Relaxed structures from a DFT study of Os on Ni's site at the 1/2⟨110⟩ edge dislocation in Ni (Fm-3m)

They can include metastable forms and reference structures, such as a clean host or a free molecule. Learned potentials proposed many of the starting structures, and made any amorphous part.

The defect in the dipole's cell (Ni743Os, net moment 477 μB), relaxed in RPBE with the first 502 atoms held:
744
Lattice="39.1815 0 0 0.065 24.6281 2.177 0 0 8.7077" pbc="T T T"
Ni 13.014 1.258 0.639
Ni 28.683 6.847 0.636
Ni 23.668 6.92 0.636
Ni 26.174 6.865 0.636
Ni 31.193 6.863 0.636
Ni 33.701 6.915 0.635
Ni 21.172 7.009 0.636
Ni 36.202 7.001 0.634
Ni 18.698 7.128 0.649
Ni 38.684 7.111 0.64
Ni 26.06 0.731 0.725
Ni 28.665 0.705 0.728
Ni 31.269 0.728 0.726
Ni 23.46 0.802 0.715
Ni 33.866 0.796 0.716
Ni 20.858 0.911 0.698
Ni 36.464 0.9 0.699
Ni 18.248 1.038 0.679
Ni 39.068 1.021 0.682
Ni 15.633 1.165 0.658
Ni 1.95 7.242 0.672
Ni 16.267 7.271 0.694
Ni 4.35 7.377 0.751
Ni 13.881 7.39 0.792
Ni 6.726 7.414 0.866
Ni 9.112 7.386 0.933
Ni 11.504 7.396 0.901
Ni 17.029 3.124 1.344
Ni 3.725 3.226 1.322
Ni 14.4 3.247 1.309
Ni 6.372 3.305 1.284
Ni 9.052 3.316 1.261
Ni 11.738 3.307 1.273
Ni 25.069 15.135 1.347
Ni 24.807 2.797 1.403
Ni 27.382 2.752 1.409
Ni 29.956 2.751 1.409
Ni 32.53 2.794 1.404
Ni 22.227 2.881 1.39
Ni 35.106 2.874 1.392
Ni 19.637 2.994 1.37
Ni 37.691 2.981 1.375
Ni 1.107 3.103 1.352
Ni 24.971 8.947 1.364
Ni 27.45 8.913 1.356
Ni 29.931 8.911 1.356
Ni 32.411 8.943 1.363
Ni 22.498 9.021 1.375
Ni 34.887 9.013 1.372
Ni 20.04 9.131 1.393
Ni 37.35 9.117 1.386
Ni 0.614 9.246 1.412
Ni 17.6 9.268 1.424
Ni 32.336 15.127 1.351
Ni 22.64 15.215 1.405
Ni 34.765 15.207 1.408
Ni 20.211 15.354 1.45
Ni 15.171 9.404 1.471
Ni 12.743 9.474 1.529
Ni 17.768 15.489 1.479
Ni 7.706 5.32 1.839
Ni 10.4 5.315 1.826
Ni 4.979 5.29 1.928
Ni 13.115 5.297 1.888
Ni 28.704 17.22 1.934
Ni 18.449 5.08 2.047
Ni 2.304 5.186 2.016
Ni 15.824 5.208 1.991
Ni 26.314 17.205 1.98
Ni 31.092 17.194 1.988
Ni 26.131 4.813 2.101
Ni 28.675 4.793 2.104
Ni 31.219 4.811 2.102
Ni 23.583 4.872 2.093
Ni 33.765 4.868 2.095
Ni 21.026 4.964 2.076
Ni 36.318 4.956 2.081
Ni 38.884 5.065 2.058
Ni 23.775 11.042 2.103
Ni 26.235 10.99 2.083
Ni 28.695 10.974 2.074
Ni 31.156 10.986 2.083
Ni 33.618 11.035 2.101
Ni 21.322 11.14 2.126
Ni 36.073 11.129 2.122
Ni 23.938 17.223 2.092
Ni 33.468 17.216 2.102
Ni 18.88 11.273 2.152
Ni 16.441 11.41 2.183
Ni 21.547 17.353 2.184
Ni 19.109 17.493 2.223
Ni 27.405 23.308 2.239
Ni 30.05 23.306 2.238
Ni 24.772 23.355 2.228
Ni 32.679 23.351 2.227
Ni 35.293 23.446 2.207
Ni 22.154 23.455 2.208
Ni 19.539 23.582 2.188
Ni 16.931 23.709 2.169
Ni 16.941 1.103 2.846
Ni 14.324 1.217 2.825
Ni 29.938 6.85 2.813
Ni 24.92 6.888 2.813
Ni 27.428 6.852 2.813
Ni 32.447 6.885 2.813
Ni 22.418 6.961 2.812
Ni 34.953 6.954 2.812
Ni 19.931 7.065 2.817
Ni 37.446 7.053 2.812
Ni 0.732 7.174 2.829
Ni 17.476 7.196 2.843
Ni 27.479 13.049 2.788
Ni 29.92 13.046 2.789
Ni 25.035 13.074 2.814
Ni 32.365 13.067 2.815
Ni 34.812 13.142 2.85
Ni 22.589 13.151 2.85
Ni 27.362 0.712 2.904
Ni 29.968 0.711 2.905
Ni 24.76 0.761 2.898
Ni 32.568 0.757 2.899
Ni 35.164 0.845 2.885
Ni 22.16 0.853 2.884
Ni 19.554 0.973 2.865
Ni 37.765 0.959 2.868
Ni 3.156 7.313 2.882
Ni 15.07 7.342 2.914
Ni 20.15 13.279 2.883
Ni 17.709 13.417 2.911
Ni 5.539 7.412 2.986
Ni 12.693 7.405 3.028
Ni 20.642 19.477 3.014
Ni 18.051 19.599 2.978
Ni 7.917 7.398 3.088
Ni 10.31 7.385 3.107
Ni 34.149 19.347 3.078
Ni 23.295 19.355 3.089
Ni 26.022 19.294 3.191
Ni 28.723 19.287 3.222
Ni 31.426 19.287 3.182
Ni 7.709 3.316 3.446
Ni 10.396 3.313 3.439
Ni 38.988 3.041 3.541
Ni 18.335 3.058 3.535
Ni 2.413 3.166 3.515
Ni 15.718 3.189 3.505
Ni 5.044 3.275 3.48
Ni 13.074 3.287 3.467
Ni 26.21 8.926 3.536
Ni 28.69 8.908 3.532
Ni 31.171 8.923 3.536
Ni 23.733 8.979 3.546
Ni 33.65 8.973 3.544
Ni 26.282 15.124 3.499
Ni 28.702 15.123 3.478
Ni 31.123 15.117 3.502
Ni 28.669 2.746 3.586
Ni 23.518 2.835 3.574
Ni 26.095 2.769 3.584
Ni 31.243 2.767 3.585
Ni 33.817 2.83 3.576
Ni 20.934 2.935 3.558
Ni 36.397 2.925 3.561
Ni 21.267 9.072 3.56
Ni 36.121 9.061 3.555
Ni 18.818 9.197 3.583
Ni 38.576 9.179 3.574
Ni 16.385 9.34 3.623
Ni 23.854 15.164 3.553
Ni 33.551 15.156 3.557
Ni 21.427 15.282 3.606
Ni 35.98 15.273 3.609
Ni 18.992 15.424 3.644
Ni 13.957 9.45 3.677
Ni 16.54 15.546 3.665
Ni 32.739 21.32 3.747
Ni 22.068 21.431 3.714
Ni 35.373 21.423 3.711
Ni 19.453 21.563 3.685
Ni 16.857 21.684 3.663
Ni 24.708 21.325 3.751
Ni 27.382 21.292 3.781
Ni 30.07 21.288 3.779
Ni 9.055 5.318 4.001
Ni 11.751 5.312 4.023
Ni 6.346 5.315 4.052
Ni 14.48 5.262 4.12
Ni 27.507 17.217 4.121
Ni 29.9 17.211 4.126
Ni 19.742 5.019 4.241
Ni 37.598 5.008 4.248
Ni 0.997 5.125 4.218
Ni 17.145 5.144 4.201
Ni 3.63 5.245 4.156
Ni 25.125 17.199 4.21
Ni 32.28 17.189 4.22
Ni 24.858 4.838 4.275
Ni 27.404 4.798 4.28
Ni 29.947 4.797 4.28
Ni 32.491 4.835 4.277
Ni 22.306 4.915 4.263
Ni 35.04 4.909 4.266
Ni 25.005 11.011 4.269
Ni 27.465 10.979 4.253
Ni 29.926 10.977 4.254
Ni 32.387 11.005 4.269
Ni 22.548 11.086 4.291
Ni 34.847 11.077 4.288
Ni 20.1 11.204 4.315
Ni 37.297 11.19 4.31
Ni 17.661 11.343 4.344
Ni 22.747 17.28 4.322
Ni 34.66 17.274 4.329
Ni 15.63 23.765 4.337
Ni 15.22 11.467 4.377
Ni 20.335 17.426 4.386
Ni 17.874 17.554 4.407
Ni 26.086 23.325 4.412
Ni 28.728 23.302 4.417
Ni 31.367 23.322 4.411
Ni 23.463 23.399 4.395
Ni 33.986 23.393 4.394
Ni 20.846 23.517 4.375
Ni 36.598 23.506 4.375
Ni 18.234 23.647 4.355
Ni 18.248 1.038 5.032
Ni 39.068 1.021 5.036
Ni 15.633 1.165 5.012
Ni 13.014 1.258 4.993
Ni 28.683 6.847 4.99
Ni 23.668 6.92 4.989
Ni 26.174 6.865 4.99
Ni 31.193 6.863 4.99
Ni 33.701 6.915 4.989
Ni 21.172 7.009 4.99
Ni 36.202 7.001 4.988
Ni 18.698 7.128 5.003
Ni 38.684 7.111 4.994
Ni 1.95 7.242 5.026
Ni 16.267 7.271 5.048
Ni 28.699 13.046 4.962
Ni 23.811 13.104 5.009
Ni 26.257 13.056 4.975
Ni 31.142 13.051 4.976
Ni 33.589 13.097 5.01
Ni 21.369 13.211 5.044
Ni 36.033 13.2 5.043
Ni 26.06 0.731 5.079
Ni 28.665 0.706 5.082
Ni 31.269 0.728 5.08
Ni 23.46 0.802 5.069
Ni 33.866 0.796 5.069
Ni 20.858 0.911 5.052
Ni 36.464 0.9 5.053
Ni 4.35 7.376 5.105
Ni 13.881 7.39 5.146
Ni 18.93 13.349 5.075
Ni 16.486 13.479 5.1
Ni 16.768 19.653 5.144
Ni 6.726 7.414 5.22
Ni 21.957 19.413 5.221
Ni 35.48 19.403 5.214
Ni 19.341 19.54 5.171
Ni 9.112 7.386 5.287
Ni 11.504 7.395 5.255
Ni 24.656 19.314 5.321
Ni 32.793 19.306 5.309
Ni 27.377 19.29 5.393
Ni 30.069 19.285 5.389
Ni 6.372 3.305 5.638
Ni 9.051 3.316 5.615
Ni 11.738 3.307 5.626
Ni 22.227 2.881 5.744
Ni 35.106 2.874 5.746
Ni 19.637 2.994 5.724
Ni 37.691 2.981 5.728
Ni 1.107 3.103 5.706
Ni 17.029 3.124 5.698
Ni 3.725 3.226 5.675
Ni 14.4 3.247 5.663
Ni 24.971 8.947 5.717
Ni 27.45 8.913 5.71
Ni 29.931 8.911 5.71
Ni 32.411 8.943 5.716
Ni 22.498 9.021 5.729
Ni 34.887 9.013 5.726
Ni 20.04 9.131 5.746
Ni 37.35 9.117 5.739
Ni 25.069 15.135 5.701
Ni 27.492 15.124 5.66
Ni 29.911 15.119 5.662
Ni 32.336 15.127 5.705
Ni 24.807 2.797 5.757
Ni 27.382 2.752 5.762
Ni 29.956 2.751 5.763
Ni 32.53 2.794 5.758
Ni 0.614 9.246 5.765
Ni 17.6 9.268 5.778
Ni 15.171 9.404 5.825
Ni 22.64 15.215 5.758
Ni 34.765 15.207 5.761
Ni 20.211 15.354 5.804
Ni 17.768 15.489 5.833
Ni 18.153 21.625 5.85
Ni 12.743 9.474 5.883
Ni 26.041 21.301 5.946
Ni 31.409 21.295 5.943
Ni 23.384 21.371 5.908
Ni 34.06 21.365 5.905
Ni 20.758 21.497 5.875
Ni 28.726 21.289 5.962
Ni 7.706 5.32 6.193
Ni 10.4 5.315 6.18
Ni 13.115 5.297 6.241
Ni 15.824 5.208 6.345
Ni 4.98 5.29 6.282
Ni 26.314 17.205 6.333
Ni 28.704 17.22 6.288
Ni 31.092 17.194 6.342
Ni 23.583 4.872 6.447
Ni 33.765 4.868 6.449
Ni 21.026 4.964 6.43
Ni 36.318 4.956 6.435
Ni 18.449 5.08 6.401
Ni 38.884 5.065 6.412
Ni 2.304 5.186 6.37
Ni 26.235 10.99 6.437
Ni 28.695 10.974 6.428
Ni 31.156 10.986 6.437
Ni 23.938 17.223 6.446
Ni 26.131 4.813 6.455
Ni 28.675 4.793 6.458
Ni 31.219 4.811 6.456
Ni 23.775 11.042 6.457
Ni 33.618 11.035 6.455
Ni 21.322 11.14 6.479
Ni 36.073 11.129 6.476
Ni 18.88 11.273 6.506
Ni 16.441 11.41 6.537
Ni 33.468 17.216 6.456
Ni 21.547 17.353 6.537
Ni 19.539 23.582 6.542
Ni 16.931 23.709 6.523
Ni 19.109 17.493 6.577
Ni 27.405 23.308 6.593
Ni 30.05 23.306 6.592
Ni 24.772 23.355 6.582
Ni 32.679 23.351 6.581
Ni 35.293 23.446 6.561
Ni 22.154 23.455 6.562
Ni 27.479 13.049 7.142
Ni 29.92 13.046 7.142
Ni 35.164 0.845 7.239
Ni 22.16 0.853 7.238
Ni 19.554 0.973 7.219
Ni 37.765 0.959 7.222
Ni 16.941 1.103 7.2
Ni 14.324 1.217 7.179
Ni 29.938 6.85 7.167
Ni 24.92 6.888 7.167
Ni 27.428 6.852 7.167
Ni 32.447 6.885 7.167
Ni 22.418 6.961 7.166
Ni 34.953 6.954 7.166
Ni 19.931 7.065 7.171
Ni 37.446 7.053 7.167
Ni 0.732 7.174 7.183
Ni 17.476 7.196 7.197
Ni 3.156 7.313 7.236
Ni 25.035 13.074 7.168
Ni 32.365 13.067 7.169
Ni 34.812 13.142 7.204
Ni 22.589 13.151 7.204
Ni 20.15 13.279 7.237
Ni 27.362 0.712 7.258
Ni 29.968 0.711 7.259
Ni 24.76 0.761 7.252
Ni 32.568 0.757 7.253
Ni 15.07 7.342 7.268
Ni 5.539 7.412 7.34
Ni 17.709 13.417 7.265
Ni 18.051 19.599 7.332
Ni 7.917 7.398 7.442
Ni 12.694 7.405 7.382
Ni 34.149 19.347 7.432
Ni 23.294 19.354 7.442
Ni 20.642 19.477 7.368
Ni 10.31 7.385 7.461
Ni 26.022 19.294 7.545
Ni 31.426 19.287 7.536
Ni 28.723 19.288 7.576
Ni 5.044 3.275 7.834
Ni 7.709 3.316 7.8
Ni 10.396 3.314 7.793
Ni 13.074 3.287 7.821
Ni 28.702 15.123 7.833
Ni 28.669 2.746 7.94
Ni 23.518 2.835 7.928
Ni 26.095 2.769 7.938
Ni 31.243 2.767 7.939
Ni 33.817 2.83 7.93
Ni 20.934 2.935 7.912
Ni 36.397 2.925 7.915
Ni 38.988 3.041 7.895
Ni 18.335 3.058 7.889
Ni 2.413 3.167 7.869
Ni 15.718 3.19 7.859
Ni 26.21 8.926 7.89
Ni 28.69 8.908 7.886
Ni 31.171 8.923 7.89
Ni 23.733 8.979 7.9
Ni 33.65 8.973 7.898
Ni 21.267 9.072 7.914
Ni 36.121 9.061 7.909
Ni 18.818 9.197 7.937
Ni 38.576 9.179 7.928
Ni 26.282 15.124 7.853
Ni 31.123 15.117 7.856
Ni 23.854 15.164 7.907
Ni 33.551 15.156 7.911
Ni 16.385 9.34 7.977
Ni 13.957 9.45 8.031
Ni 21.427 15.282 7.961
Ni 35.98 15.273 7.963
Ni 18.992 15.424 7.998
Ni 16.54 15.546 8.019
Ni 19.453 21.563 8.038
Ni 16.857 21.684 8.016
Ni 24.707 21.325 8.105
Ni 27.382 21.292 8.135
Ni 30.069 21.288 8.133
Ni 32.739 21.32 8.101
Ni 22.068 21.431 8.067
Ni 35.373 21.423 8.065
Ni 6.346 5.315 8.406
Ni 9.054 5.318 8.355
Ni 11.751 5.312 8.377
Ni 3.63 5.245 8.51
Ni 14.48 5.262 8.474
Ni 27.507 17.217 8.475
Ni 29.901 17.211 8.48
Ni 24.858 4.838 8.629
Ni 27.404 4.798 8.634
Ni 29.947 4.797 8.635
Ni 32.491 4.835 8.631
Ni 22.306 4.915 8.617
Ni 35.04 4.909 8.62
Ni 19.742 5.019 8.595
Ni 37.598 5.008 8.602
Ni 0.997 5.125 8.572
Ni 17.145 5.144 8.556
Ni 25.005 11.011 8.623
Ni 27.465 10.979 8.608
Ni 29.926 10.976 8.608
Ni 32.387 11.005 8.623
Ni 22.548 11.086 8.645
Ni 34.847 11.077 8.642
Ni 25.125 17.2 8.564
Ni 32.28 17.189 8.575
Ni 20.1 11.204 8.669
Ni 37.297 11.19 8.664
Ni 17.661 11.343 8.698
Ni 15.22 11.467 8.731
Ni 22.747 17.28 8.676
Ni 34.66 17.274 8.683
Ni 20.335 17.426 8.74
Ni 23.463 23.399 8.749
Ni 33.986 23.393 8.749
Ni 20.846 23.517 8.729
Ni 36.598 23.506 8.729
Ni 18.234 23.647 8.709
Ni 15.63 23.765 8.691
Ni 17.874 17.554 8.761
Ni 26.086 23.325 8.766
Ni 28.728 23.303 8.771
Ni 31.367 23.322 8.765
Ni 28.699 13.046 9.315
Ni 26.258 13.056 9.329
Ni 31.142 13.051 9.331
Ni 23.811 13.104 9.363
Ni 33.589 13.097 9.364
Ni 21.369 13.211 9.398
Ni 36.033 13.2 9.397
Ni 18.93 13.349 9.429
Ni 16.486 13.479 9.454
Ni 19.341 19.54 9.525
Ni 16.768 19.653 9.498
Ni 21.957 19.413 9.576
Ni 35.48 19.403 9.569
Ni 24.656 19.314 9.675
Ni 27.377 19.289 9.747
Ni 30.069 19.285 9.744
Ni 32.793 19.306 9.663
Ni 27.492 15.124 10.014
Ni 29.911 15.119 10.016
Ni 20.758 21.497 10.229
Ni 18.153 21.625 10.204
Ni 26.041 21.301 10.3
Ni 28.726 21.289 10.316
Ni 31.409 21.295 10.297
Ni 23.384 21.371 10.262
Ni 34.06 21.365 10.259
Ni 5.108 1.246 0.642
Ni 7.735 1.297 0.629
Ni 10.38 1.3 0.628
Ni 2.494 1.145 0.662
Ni 3.046 9.38 1.455
Ni 5.475 9.47 1.511
Ni 37.194 15.341 1.452
Ni 0.454 15.471 1.479
Ni 2.912 15.576 1.494
Ni 5.386 15.642 1.503
Ni 15.31 15.594 1.495
Ni 7.883 15.678 1.51
Ni 10.362 15.69 1.512
Ni 12.838 15.663 1.506
Ni 7.901 9.484 1.559
Ni 10.321 9.479 1.566
Ni 38.518 11.255 2.146
Ni 6.52 23.875 2.141
Ni 9.125 23.902 2.139
Ni 11.73 23.881 2.142
Ni 1.776 11.387 2.175
Ni 4.219 11.495 2.209
Ni 6.668 11.546 2.244
Ni 13.998 11.509 2.218
Ni 35.86 17.344 2.189
Ni 38.295 17.478 2.226
Ni 1.584 17.591 2.234
Ni 16.634 17.608 2.233
Ni 4.083 17.681 2.233
Os 6.608 17.738 2.233
Ni 11.645 17.743 2.233
Ni 14.143 17.693 2.233
Ni 9.135 17.759 2.233
Ni 37.902 23.569 2.189
Ni 1.324 23.692 2.171
Ni 3.922 23.8 2.153
Ni 14.33 23.814 2.152
Ni 11.553 11.549 2.251
Ni 9.112 11.556 2.262
Ni 1.188 1.084 2.85
Ni 3.801 1.201 2.829
Ni 6.418 1.278 2.811
Ni 9.056 1.304 2.805
Ni 11.7 1.286 2.81
Ni 37.252 13.265 2.881
Ni 0.511 13.398 2.908
Ni 2.96 13.513 2.931
Ni 15.261 13.53 2.934
Ni 5.295 19.777 2.948
Ni 7.858 19.819 2.944
Ni 10.401 19.812 2.943
Ni 12.942 19.774 2.947
Ni 5.419 13.586 2.954
Ni 7.883 13.619 2.97
Ni 10.343 13.625 2.97
Ni 12.804 13.599 2.956
Ni 36.789 19.465 3.01
Ni 0.19 19.583 2.978
Ni 2.747 19.688 2.959
Ni 15.491 19.702 2.958
Ni 1.832 9.314 3.608
Ni 38.413 15.409 3.645
Ni 3.964 21.778 3.65
Ni 6.55 21.84 3.637
Ni 11.7 21.843 3.639
Ni 14.276 21.781 3.647
Ni 9.133 21.872 3.638
Ni 4.26 9.436 3.659
Ni 6.689 9.485 3.716
Ni 9.111 9.481 3.744
Ni 11.531 9.48 3.729
Ni 1.681 15.53 3.665
Ni 4.143 15.612 3.684
Ni 14.075 15.634 3.678
Ni 6.633 15.666 3.696
Ni 9.127 15.686 3.698
Ni 11.6 15.682 3.687
Ni 37.981 21.549 3.684
Ni 1.391 21.668 3.664
Ni 0.557 11.322 4.337
Ni 2.619 23.753 4.341
Ni 5.22 23.842 4.322
Ni 7.822 23.894 4.315
Ni 10.432 23.902 4.319
Ni 13.031 23.853 4.323
Ni 2.997 11.448 4.369
Ni 5.444 11.529 4.405
Ni 12.775 11.536 4.413
Ni 7.89 11.556 4.434
Ni 10.331 11.556 4.437
Ni 37.075 17.414 4.39
Ni 0.353 17.538 4.409
Ni 2.839 17.64 4.409
Ni 5.345 17.714 4.421
Ni 12.886 17.723 4.409
Ni 15.387 17.655 4.411
Ni 7.872 17.753 4.421
Ni 10.383 17.756 4.408
Ni 39.203 23.631 4.357
Ni 2.494 1.144 5.017
Ni 5.108 1.246 4.996
Ni 7.734 1.297 4.983
Ni 10.379 1.299 4.983
Ni 38.472 13.333 5.072
Ni 1.735 13.461 5.097
Ni 4.189 13.558 5.121
Ni 6.651 13.602 5.148
Ni 11.573 13.617 5.141
Ni 14.032 13.571 5.122
Ni 1.471 19.638 5.144
Ni 4.024 19.731 5.129
Ni 14.215 19.742 5.129
Ni 6.578 19.8 5.13
Ni 9.128 19.816 5.119
Ni 11.671 19.798 5.121
Ni 9.112 13.628 5.151
Ni 38.086 19.525 5.169
Ni 3.046 9.381 5.808
Ni 37.194 15.341 5.806
Ni 0.455 15.472 5.834
Ni 15.309 15.595 5.849
Ni 2.682 21.721 5.831
Ni 15.565 21.736 5.831
Ni 5.26 21.807 5.815
Ni 12.987 21.816 5.819
Ni 7.839 21.855 5.81
Ni 10.413 21.858 5.813
Ni 5.475 9.471 5.865
Ni 7.902 9.485 5.912
Ni 10.321 9.48 5.919
Ni 2.915 15.581 5.85
Ni 5.391 15.653 5.863
Ni 7.877 15.689 5.871
Ni 10.359 15.694 5.868
Ni 12.837 15.663 5.86
Ni 36.68 21.485 5.874
Ni 0.097 21.61 5.851
Ni 38.518 11.255 6.499
Ni 1.776 11.388 6.529
Ni 35.86 17.345 6.543
Ni 37.901 23.569 6.543
Ni 1.323 23.691 6.526
Ni 3.922 23.799 6.507
Ni 14.331 23.814 6.506
Ni 6.521 23.876 6.491
Ni 9.125 23.901 6.492
Ni 11.731 23.881 6.497
Ni 4.219 11.496 6.563
Ni 6.668 11.543 6.601
Ni 11.553 11.55 6.604
Ni 13.998 11.509 6.572
Ni 9.112 11.557 6.616
Ni 38.301 17.478 6.579
Ni 1.596 17.591 6.588
Ni 16.633 17.608 6.587
Ni 4.084 17.68 6.587
Ni 6.608 17.737 6.587
Ni 11.632 17.743 6.587
Ni 14.137 17.693 6.587
Ni 9.135 17.758 6.587
Ni 1.189 1.083 7.204
Ni 3.8 1.2 7.183
Ni 6.419 1.278 7.165
Ni 9.056 1.303 7.159
Ni 11.7 1.285 7.163
Ni 37.252 13.265 7.235
Ni 0.511 13.398 7.262
Ni 2.959 13.514 7.286
Ni 15.261 13.53 7.288
Ni 5.418 13.589 7.308
Ni 7.883 13.622 7.325
Ni 10.344 13.625 7.325
Ni 12.804 13.599 7.309
Ni 0.192 19.583 7.331
Ni 2.751 19.685 7.31
Ni 15.49 19.701 7.312
Ni 5.301 19.764 7.295
Ni 7.853 19.807 7.291
Ni 10.397 19.809 7.294
Ni 12.941 19.774 7.301
Ni 36.79 19.465 7.364
Ni 1.831 9.314 7.962
Ni 4.26 9.435 8.012
Ni 38.413 15.408 7.998
Ni 1.682 15.528 8.019
Ni 4.149 15.619 8.03
Ni 14.074 15.633 8.031
Ni 6.633 15.666 8.031
Ni 9.12 15.693 8.043
Ni 11.6 15.681 8.041
Ni 37.982 21.549 8.038
Ni 1.392 21.666 8.018
Ni 3.974 21.767 7.999
Ni 6.55 21.844 7.98
Ni 11.699 21.841 7.993
Ni 14.275 21.78 8.001
Ni 9.124 21.861 7.987
Ni 6.69 9.485 8.069
Ni 9.111 9.48 8.098
Ni 11.531 9.48 8.083
Ni 0.556 11.322 8.69
Ni 2.995 11.443 8.721
Ni 37.075 17.414 8.742
Ni 39.204 23.63 8.711
Ni 2.624 23.748 8.692
Ni 5.221 23.841 8.676
Ni 7.821 23.893 8.669
Ni 10.427 23.896 8.671
Ni 13.03 23.852 8.677
Ni 5.443 11.528 8.759
Ni 12.776 11.535 8.767
Ni 7.891 11.555 8.788
Ni 10.334 11.55 8.789
Ni 0.353 17.537 8.763
Ni 2.839 17.638 8.767
Ni 5.346 17.713 8.751
Ni 12.886 17.722 8.764
Ni 15.387 17.654 8.763
Ni 7.872 17.752 8.752
Ni 10.383 17.754 8.766
Ni 38.471 13.332 9.426
Ni 1.733 13.459 9.451
Ni 4.183 13.547 9.47
Ni 6.651 13.607 9.493
Ni 9.119 13.617 9.5
Ni 11.574 13.616 9.495
Ni 14.033 13.571 9.476
Ni 38.086 19.525 9.522
Ni 1.471 19.636 9.498
Ni 4.015 19.737 9.474
Ni 14.215 19.742 9.482
Ni 6.578 19.8 9.466
Ni 9.137 19.823 9.465
Ni 11.671 19.796 9.475
Ni 36.68 21.485 10.227
Ni 0.098 21.61 10.204
Ni 2.683 21.721 10.186
Ni 15.565 21.736 10.185
Ni 5.261 21.81 10.17
Ni 12.987 21.816 10.173
Ni 7.838 21.858 10.164
Ni 10.413 21.858 10.167
